Relaxed crystal structures

La2TcFeSi2 (P-4m2), relaxed in r2SCAN+rVV10:
{"group": "P-4m2", "cell": {"a": 4.104, "c": 7.445}, "sites": [["La", "2g", 0, 0.5, 0.3277], ["Tc", "1a", 0, 0, 0], ["Fe", "1b", 0.5, 0.5, 0], ["Si", "2g", 0, 0.5, 0.8219]]}

Fe3Co3Si2 (P-4m2), relaxed in r2SCAN+rVV10:
{"group": "P-4m2", "cell": {"a": 3.935, "c": 5.563}, "sites": [["Fe", "1a", 0, 0, 0], ["Co", "1b", 0.5, 0.5, 0], ["Co", "1c", 0.5, 0.5, 0.5], ["Co", "1d", 0, 0, 0.5], ["Fe", "2g", 0, 0.5, 0.2479], ["Si", "2g", 0, 0.5, 0.7507]]}

Fe3Co5 (P-4m2), relaxed in r2SCAN+rVV10:
{"group": "P-4m2", "cell": {"a": 3.979, "c": 5.64}, "sites": [["Fe", "1a", 0, 0, 0], ["Co", "1b", 0.5, 0.5, 0], ["Co", "1c", 0.5, 0.5, 0.5], ["Co", "1d", 0, 0, 0.5], ["Fe", "2g", 0, 0.5, 0.2563], ["Co", "2g", 0, 0.5, 0.7541]]}

Mn2FeCo3Si2 (P-4m2), relaxed in r2SCAN+rVV10:
{"group": "P-4m2", "cell": {"a": 3.934, "c": 5.551}, "sites": [["Fe", "1a", 0, 0, 0], ["Co", "1b", 0.5, 0.5, 0], ["Co", "1c", 0.5, 0.5, 0.5], ["Co", "1d", 0, 0, 0.5], ["Mn", "2g", 0, 0.5, 0.2489], ["Si", "2g", 0, 0.5, 0.7513]]}

MnFeNi2Sb2 (P-4m2), relaxed in r2SCAN+rVV10:
{"group": "P-4m2", "cell": {"a": 4.136, "c": 5.872}, "sites": [["Mn", "1a", 0, 0, 0], ["Fe", "1c", 0.5, 0.5, 0.5], ["Sb", "1b", 0.5, 0.5, 0], ["Sb", "1d", 0, 0, 0.5], ["Ni", "2g", 0, 0.5, 0.2593]]}

Fe3Co3Ge2 (P-4m2), relaxed in r2SCAN+rVV10:
{"group": "P-4m2", "cell": {"a": 3.999, "c": 5.683}, "sites": [["Fe", "1a", 0, 0, 0], ["Co", "1b", 0.5, 0.5, 0], ["Co", "1c", 0.5, 0.5, 0.5], ["Co", "1d", 0, 0, 0.5], ["Fe", "2g", 0, 0.5, 0.2473], ["Ge", "2g", 0, 0.5, 0.749]]}

Fe2Co3RhSi2 (P-4m2), relaxed in r2SCAN+rVV10:
{"group": "P-4m2", "cell": {"a": 4.019, "c": 5.703}, "sites": [["Rh", "1a", 0, 0, 0], ["Co", "1b", 0.5, 0.5, 0], ["Co", "1c", 0.5, 0.5, 0.5], ["Co", "1d", 0, 0, 0.5], ["Fe", "2g", 0, 0.5, 0.2643], ["Si", "2g", 0, 0.5, 0.7459]]}

Fe4Co2SiP (P-4m2), relaxed in r2SCAN+rVV10:
{"group": "P-4m2", "cell": {"a": 3.916, "c": 5.547}, "sites": [["Si", "1a", 0, 0, 0], ["P", "1c", 0.5, 0.5, 0.5], ["Fe", "1b", 0.5, 0.5, 0], ["Fe", "1d", 0, 0, 0.5], ["Fe", "2g", 0, 0.5, 0.2567], ["Co", "2g", 0, 0.5, 0.7488]]}

Fe2Co3RuSi2 (P-4m2), relaxed in r2SCAN+rVV10:
{"group": "P-4m2", "cell": {"a": 4.004, "c": 5.682}, "sites": [["Ru", "1a", 0, 0, 0], ["Co", "1b", 0.5, 0.5, 0], ["Co", "1c", 0.5, 0.5, 0.5], ["Co", "1d", 0, 0, 0.5], ["Fe", "2g", 0, 0.5, 0.2628], ["Si", "2g", 0, 0.5, 0.7481]]}

Fe3Co3Si2 (Pn-3m), relaxed in r2SCAN+rVV10:
{"group": "Pn-3m", "origin": 2, "cell": {"a": 5.564}, "sites": [["Fe", "2a", 0.25, 0.25, 0.25], ["Co", "6d", 0.25, 0.75, 0.75], ["Fe", "4b", 0, 0, 0], ["Si", "4c", 0.5, 0.5, 0.5]]}

Fe3Co3Si2 (P42/mcm), relaxed in r2SCAN+rVV10:
{"group": "P4_2/mcm", "cell": {"a": 5.571, "c": 5.556}, "sites": [["Fe", "2b", 0, 0, 0.25], ["Co", "2d", 0.5, 0.5, 0.25], ["Co", "4e", 0, 0.5, 0.25], ["Fe", "4i", 0.2477, 0.2477, 0], ["Si", "4j", 0.2501, 0.2501, 0.5]]}
